Relaxed surfaces of Hf5GaSb3 (P63/mcm)

Miller indices refer to the conventional cell with roughly a = 8.5 Å, c = 5.7 Å. A slab's termination, or an adsorbate's site, needn't be the most stable one. Unless it was free, the lattice is the bulk crystal's, which may come from another functional.

A (10-10) slab (4 Ga, 20 Hf and 12 Sb atoms), relaxed in r2SCAN:
36
Lattice="5.7603 0 0 0 8.5829 0 0 0 28.2338" pbc="T T F"
Sb 1.44 2.517 7.384
Sb 4.32 6.066 7.384
Hf 0 0 8.088
Hf 2.88 0 8.088
Hf 4.32 3.054 8.361
Hf 1.44 5.529 8.361
Ga 0 4.291 10.311
Ga 2.88 4.291 10.311
Hf 1.44 1.978 10.414
Hf 4.32 6.605 10.414
Sb 4.32 0.964 10.46
Sb 1.44 7.619 10.46
Hf 4.32 3.177 12.378
Hf 1.44 5.406 12.378
Hf 0 0 12.916
Hf 2.88 0 12.916
Sb 1.44 2.606 13.303
Sb 4.32 5.977 13.303
Sb 4.32 1.686 14.931
Sb 1.44 6.897 14.931
Hf 0 4.291 15.318
Hf 2.88 4.291 15.318
Hf 1.44 1.114 15.855
Hf 4.32 7.468 15.855
Hf 4.32 2.314 17.82
Sb 1.44 3.328 17.774
Sb 4.32 5.255 17.774
Hf 1.44 6.269 17.82
Ga 0 0 17.923
Ga 2.88 0 17.923
Hf 1.44 1.238 19.872
Hf 4.32 7.345 19.872
Hf 0 4.291 20.145
Hf 2.88 4.291 20.145
Sb 4.32 1.775 20.85
Sb 1.44 6.808 20.85

A (10-10) slab with H added as an adsorbate (8 Ga, 1 H, 40 Hf and 24 Sb atoms), relaxed in r2SCAN with the first 36 atoms held:
73
Lattice="5.7603 8.5829 0 -5.7603 8.5829 0 0 0 28.2338" pbc="T T F"
Sb 1.44 2.517 6.134
Sb -1.44 6.066 6.134
Sb 1.44 11.1 6.134
Sb -1.44 14.649 6.134
Hf 0 0 6.838
Hf -2.88 8.583 6.838
Hf 0 8.583 6.838
Hf 2.88 8.583 6.838
Hf -1.44 3.054 7.111
Hf 1.44 5.529 7.111
Hf -1.44 11.637 7.111
Hf 1.44 14.112 7.111
Ga -2.88 4.291 9.061
Ga 0 4.291 9.061
Ga 2.88 4.291 9.061
Ga 0 12.874 9.061
Hf -1.44 6.605 9.164
Hf 4.32 6.605 9.164
Sb -4.32 7.619 9.21
Sb 1.44 7.619 9.21
Sb -1.44 9.547 9.21
Sb 4.32 9.547 9.21
Hf -4.32 10.561 9.164
Hf 1.44 10.561 9.164
Hf -1.44 3.177 11.128
Hf 1.44 5.406 11.128
Hf -1.44 11.76 11.128
Hf 1.44 13.989 11.128
Hf 0 0 11.666
Hf -2.88 8.583 11.666
Hf 0 8.583 11.666
Hf 2.88 8.583 11.666
Sb 1.44 2.606 12.053
Sb -1.44 5.977 12.053
Sb 1.44 11.189 12.053
Sb -1.44 14.56 12.053
Sb -4.32 6.895 13.677
Sb 1.44 6.9 13.679
Sb -1.437 10.272 13.679
Sb 4.318 10.272 13.679
Hf -2.881 4.293 14.061
Hf -0.002 4.296 14.058
Hf 2.882 4.296 14.058
Hf 0.001 12.876 14.061
Hf -1.449 7.475 14.598
Hf 4.329 7.475 14.598
Hf -4.32 9.689 14.604
Hf 1.44 9.695 14.624
Sb 1.44 3.332 16.497
Sb -1.446 5.265 16.511
Sb 1.44 11.92 16.519
Sb -1.434 13.848 16.511
Hf -1.427 2.325 16.566
Hf 1.44 6.285 16.565
Hf -1.453 10.908 16.566
Hf 1.44 14.868 16.566
Ga -0.006 0.008 16.687
Ga -2.874 8.591 16.687
Ga -0.03 8.578 16.67
Ga 2.91 8.578 16.67
Hf -1.44 7.314 18.639
Hf 4.321 7.314 18.639
Hf 1.44 9.795 18.592
Hf -4.32 9.809 18.658
Hf -2.879 4.304 18.883
Hf 0 4.281 18.865
Hf -2.88 12.864 18.865
Hf -0.001 12.886 18.883
Sb -4.32 6.815 19.607
Sb 1.44 6.79 19.597
Sb -1.373 10.352 19.593
Sb 4.253 10.352 19.593
H 1.44 3.038 19.683

A (10-10) slab with OH added as an adsorbate (8 Ga, 1 H, 40 Hf, 1 O and 24 Sb atoms), relaxed in r2SCAN with the first 36 atoms held:
74
Lattice="5.7603 8.5829 0 -5.7603 8.5829 0 0 0 28.2338" pbc="T T F"
Sb 1.44 2.517 6.134
Sb -1.44 6.066 6.134
Sb 1.44 11.1 6.134
Sb -1.44 14.649 6.134
Hf 0 0 6.838
Hf -2.88 8.583 6.838
Hf 0 8.583 6.838
Hf 2.88 8.583 6.838
Hf -1.44 3.054 7.111
Hf 1.44 5.529 7.111
Hf -1.44 11.637 7.111
Hf 1.44 14.112 7.111
Ga -2.88 4.291 9.061
Ga 0 4.291 9.061
Ga 2.88 4.291 9.061
Ga 0 12.874 9.061
Hf -1.44 6.605 9.164
Hf 4.32 6.605 9.164
Sb -4.32 7.619 9.21
Sb 1.44 7.619 9.21
Sb -1.44 9.547 9.21
Sb 4.32 9.547 9.21
Hf -4.32 10.561 9.164
Hf 1.44 10.561 9.164
Hf -1.44 3.177 11.128
Hf 1.44 5.406 11.128
Hf -1.44 11.76 11.128
Hf 1.44 13.989 11.128
Hf 0 0 11.666
Hf -2.88 8.583 11.666
Hf 0 8.583 11.666
Hf 2.88 8.583 11.666
Sb 1.44 2.606 12.053
Sb -1.44 5.977 12.053
Sb 1.44 11.189 12.053
Sb -1.44 14.56 12.053
Sb -4.324 6.89 13.685
Sb 1.444 6.89 13.685
Sb -1.44 10.269 13.677
Sb 4.32 10.263 13.678
Hf 0.002 4.284 14.063
Hf -2.88 12.872 14.067
Hf -0.001 12.872 14.067
Hf 2.878 12.867 14.063
Hf -1.44 7.47 14.61
Hf 4.32 7.468 14.632
Hf -4.309 9.694 14.583
Hf 1.429 9.694 14.583
Sb 1.443 3.304 16.514
Sb -1.44 5.234 16.509
Sb 1.437 11.887 16.514
Sb -1.44 13.819 16.526
Hf -1.44 2.271 16.571
Hf 1.412 6.24 16.585
Hf -1.44 10.87 16.574
Hf 1.468 14.823 16.585
Ga -5.699 8.584 16.65
Ga -2.899 8.575 16.673
Ga 0.019 8.575 16.673
Ga 2.819 8.584 16.65
Hf -1.44 7.395 18.632
Hf 4.32 7.405 18.562
Hf -4.313 9.845 18.643
Hf 1.433 9.845 18.643
Hf 0.005 4.286 18.87
Hf -2.886 12.854 18.888
Hf 0.006 12.854 18.888
Hf 2.875 12.869 18.87
Sb -4.462 6.833 19.595
Sb 1.582 6.833 19.595
Sb -1.44 10.345 19.627
Sb 4.32 10.351 19.59
O -1.44 5.534 20.025
H -1.44 5.689 20.975

A (10-10) slab (2 Ga, 10 Hf and 6 Sb atoms), relaxed in RPBE:
18
Lattice="5.8291 0 0 0 8.7012 0 0 0 20.875" pbc="T T F"
Sb 1.457 2.569 7.375
Sb 4.372 6.132 7.375
Hf 0 0 8.045
Hf 2.915 0 8.045
Hf 4.372 3.138 8.396
Hf 1.457 5.563 8.396
Sb 4.372 0.997 10.438
Hf 1.457 1.986 10.438
Ga 0 4.351 10.438
Ga 2.915 4.351 10.438
Hf 4.372 6.715 10.438
Sb 1.457 7.704 10.438
Hf 4.372 3.138 12.479
Hf 1.457 5.563 12.479
Hf 0 0 12.83
Hf 2.915 0 12.83
Sb 1.457 2.569 13.5
Sb 4.372 6.132 13.5

A (10-10) slab with H added as an adsorbate (2 Ga, 1 H, 10 Hf and 6 Sb atoms), relaxed in RPBE with the first 12 atoms held:
19
Lattice="5.8291 0 0 0 8.7012 0 0 0 20.875" pbc="T T F"
Sb 1.457 2.569 6.125
Sb 4.372 6.132 6.125
Hf 0 0 6.795
Hf 2.915 0 6.795
Hf 4.372 3.138 7.146
Hf 1.457 5.563 7.146
Sb 4.372 0.997 9.188
Hf 1.457 1.986 9.188
Ga 0 4.351 9.188
Ga 2.915 4.351 9.188
Hf 4.372 6.715 9.188
Sb 1.457 7.704 9.188
Hf 4.372 3.087 11.25
Hf 1.457 5.545 11.27
Hf 0 8.69 11.561
Hf 2.914 8.69 11.561
Sb 1.457 2.556 12.25
Sb 4.372 6.103 12.248
H 1.457 7.398 12.337

A (10-10) slab with OH added as an adsorbate (2 Ga, 1 H, 10 Hf, 1 O and 6 Sb atoms), relaxed in RPBE with the first 12 atoms held:
20
Lattice="5.8291 0 0 0 8.7012 0 0 0 20.875" pbc="T T F"
Sb 1.457 2.569 6.125
Sb 4.372 6.132 6.125
Hf 0 0 6.795
Hf 2.915 0 6.795
Hf 4.372 3.138 7.146
Hf 1.457 5.563 7.146
Sb 4.372 0.997 9.188
Hf 1.457 1.986 9.188
Ga 0 4.351 9.188
Ga 2.915 4.351 9.188
Hf 4.372 6.715 9.188
Sb 1.457 7.704 9.188
Hf 1.457 5.641 11.24
Hf 4.372 3.21 11.272
Hf 0.01 0.015 11.565
Hf 2.905 0.015 11.565
Sb 1.457 2.686 12.213
Sb 4.372 6.139 12.254
O 4.372 1.225 12.758
H 4.372 1.436 13.705

A (10-10) slab with OH added as an adsorbate (2 Ga, 1 H, 10 Hf, 1 O and 6 Sb atoms), relaxed in RPBE with the first 12 atoms held:
20
Lattice="5.8291 0 0 0 8.7012 0 0 0 20.875" pbc="T T F"
Sb 1.457 2.569 6.125
Sb 4.372 6.132 6.125
Hf 0 0 6.795
Hf 2.915 0 6.795
Hf 4.372 3.138 7.146
Hf 1.457 5.563 7.146
Sb 4.372 0.997 9.188
Hf 1.457 1.986 9.188
Ga 0 4.351 9.188
Ga 2.915 4.351 9.188
Hf 4.372 6.715 9.188
Sb 1.457 7.704 9.188
Hf 4.372 3.243 11.176
Hf 1.456 5.584 11.234
Hf 2.936 8.655 11.644
Hf 5.808 8.654 11.642
Sb 1.457 2.603 12.235
Sb 4.371 6.015 12.222
O 4.373 0.431 13.232
H 4.373 1.26 13.736

A (10-10) slab with Hf12Sb12 beyond the crystal's formula (2 Ga, 22 Hf and 18 Sb atoms), relaxed in r2SCAN:
42
Lattice="5.7603 0 0 0 8.5829 0 0 0 29.866" pbc="T T F"
Sb 0 0 6.857
Sb 2.88 0 6.857
Sb 1.44 3.347 7.473
Sb 4.32 5.236 7.473
Hf 4.32 2.316 7.751
Hf 1.44 6.267 7.751
Hf 1.44 1.09 9.361
Hf 4.32 7.492 9.361
Hf 0 4.291 10.027
Hf 2.88 4.291 10.027
Sb 4.32 1.642 10.437
Sb 1.44 6.941 10.437
Sb 1.44 2.589 11.991
Sb 4.32 5.994 11.991
Hf 0 0 12.484
Hf 2.88 0 12.484
Hf 4.32 3.149 12.934
Hf 1.44 5.434 12.934
Sb 4.32 0.949 14.933
Hf 1.44 1.992 14.933
Ga 0 4.291 14.933
Ga 2.88 4.291 14.933
Hf 4.32 6.591 14.933
Sb 1.44 7.634 14.933
Hf 4.32 3.149 16.932
Hf 1.44 5.434 16.932
Hf 0 0 17.382
Hf 2.88 0 17.382
Sb 1.44 2.589 17.875
Sb 4.32 5.994 17.875
Sb 4.32 1.642 19.429
Sb 1.44 6.941 19.429
Hf 0 4.291 19.839
Hf 2.88 4.291 19.839
Hf 1.44 1.09 20.505
Hf 4.32 7.492 20.505
Hf 4.32 2.316 22.115
Hf 1.44 6.267 22.115
Sb 1.44 3.347 22.393
Sb 4.32 5.236 22.393
Sb 0 0 23.009
Sb 2.88 0 23.009

A (10-10) slab with Hf14Sb16 beyond the crystal's formula (6 Ga, 44 Hf and 34 Sb atoms), relaxed in r2SCAN:
84
Lattice="8.5829 0 0 0 11.5206 0 0 0 29.866" pbc="T T F"
Sb 8.575 5.968 6.753
Sb 0.008 11.313 6.753
Sb 0 2.88 6.902
Ga 0 8.64 7.364
Sb 5.213 1.476 7.467
Sb 3.37 4.285 7.467
Sb 5.276 7.25 7.477
Sb 3.307 10.031 7.477
Hf 2.258 1.37 7.709
Hf 6.324 4.391 7.709
Hf 2.33 7.198 7.767
Hf 6.253 10.083 7.767
Hf 7.5 1.349 9.298
Hf 1.083 4.412 9.298
Hf 7.47 7.183 9.432
Hf 1.113 10.098 9.432
Hf 4.287 0.003 10.01
Hf 4.291 2.88 10.018
Hf 4.296 5.758 10.01
Hf 4.291 8.64 10.046
Sb 1.639 1.456 10.415
Sb 6.944 4.304 10.415
Sb 1.644 7.233 10.461
Sb 6.939 10.048 10.461
Sb 6.006 1.433 11.962
Sb 2.577 4.327 11.962
Sb 5.987 7.186 12.015
Sb 2.596 10.095 12.015
Hf 0.004 0.002 12.485
Hf 0 2.88 12.481
Hf 8.579 5.759 12.485
Hf 0 8.64 12.504
Hf 3.159 1.448 12.915
Hf 5.423 4.313 12.915
Hf 3.158 7.198 12.942
Hf 5.425 10.083 12.942
Ga 4.291 0 14.933
Sb 0.959 1.438 14.926
Hf 6.592 1.44 14.911
Ga 4.291 2.88 14.919
Hf 1.991 4.32 14.911
Sb 7.624 4.323 14.926
Ga 4.291 5.76 14.933
Sb 0.959 7.198 14.94
Ga 4.291 8.64 14.947
Sb 7.624 10.083 14.94
Hf 6.592 7.201 14.955
Hf 1.991 10.08 14.955
Hf 3.158 1.438 16.924
Hf 5.425 4.322 16.924
Hf 3.159 7.208 16.951
Hf 5.423 10.073 16.951
Hf 0 2.88 17.362
Hf 0.004 5.762 17.381
Hf 0 8.64 17.385
Hf 8.579 11.519 17.381
Sb 5.987 1.425 17.851
Sb 2.596 4.335 17.851
Sb 6.006 7.193 17.904
Sb 2.577 10.088 17.904
Sb 1.644 1.472 19.405
Sb 6.939 4.288 19.405
Sb 1.639 7.216 19.451
Sb 6.944 10.065 19.451
Hf 4.291 2.88 19.82
Hf 4.291 8.64 19.848
Hf 4.287 5.763 19.856
Hf 4.296 11.518 19.856
Hf 7.47 1.422 20.434
Hf 1.113 4.338 20.434
Hf 7.5 7.109 20.568
Hf 1.083 10.172 20.568
Hf 2.33 1.438 22.099
Hf 6.253 4.322 22.099
Hf 2.258 7.13 22.157
Hf 6.324 10.151 22.157
Sb 5.276 1.489 22.389
Sb 3.307 4.271 22.389
Sb 5.213 7.236 22.399
Sb 3.37 10.045 22.399
Ga 0 2.88 22.502
Sb 0 8.64 22.964
Sb 8.575 0.208 23.113
Sb 0.008 5.553 23.113

A (10-10) slab with Hf2Sb4 beyond the crystal's formula (4 Ga, 22 Hf and 16 Sb atoms), relaxed in r2SCAN:
42
Lattice="5.7603 0 0 0 8.5829 0 0 0 29.866" pbc="T T F"
Sb 0 0 6.834
Ga 2.88 0 7.236
Sb 1.485 3.296 7.462
Sb 4.275 5.287 7.462
Hf 4.322 2.289 7.72
Hf 1.439 6.294 7.72
Hf 1.416 1.09 9.409
Hf 4.345 7.493 9.409
Hf 0 4.291 9.972
Hf 2.88 4.291 10.017
Sb 4.297 1.65 10.438
Sb 1.463 6.933 10.438
Sb 1.423 2.591 11.988
Sb 4.337 5.992 11.988
Hf 0 0 12.487
Hf 2.88 0 12.49
Hf 4.315 3.166 12.924
Hf 1.446 5.417 12.924
Sb 4.319 0.966 14.933
Hf 1.439 1.988 14.933
Ga 0 4.291 14.933
Ga 2.88 4.291 14.933
Hf 4.322 6.595 14.933
Sb 1.441 7.617 14.933
Hf 4.315 3.166 16.942
Hf 1.446 5.417 16.942
Hf 0 0 17.379
Hf 2.88 0 17.376
Sb 1.423 2.591 17.878
Sb 4.337 5.992 17.878
Sb 4.297 1.65 19.428
Sb 1.463 6.933 19.428
Hf 2.88 4.291 19.849
Hf 0 4.291 19.894
Hf 1.416 1.09 20.457
Hf 4.345 7.493 20.457
Hf 4.322 2.289 22.146
Hf 1.439 6.294 22.146
Sb 1.485 3.296 22.404
Sb 4.275 5.287 22.404
Ga 2.88 0 22.63
Sb 0 0 23.032
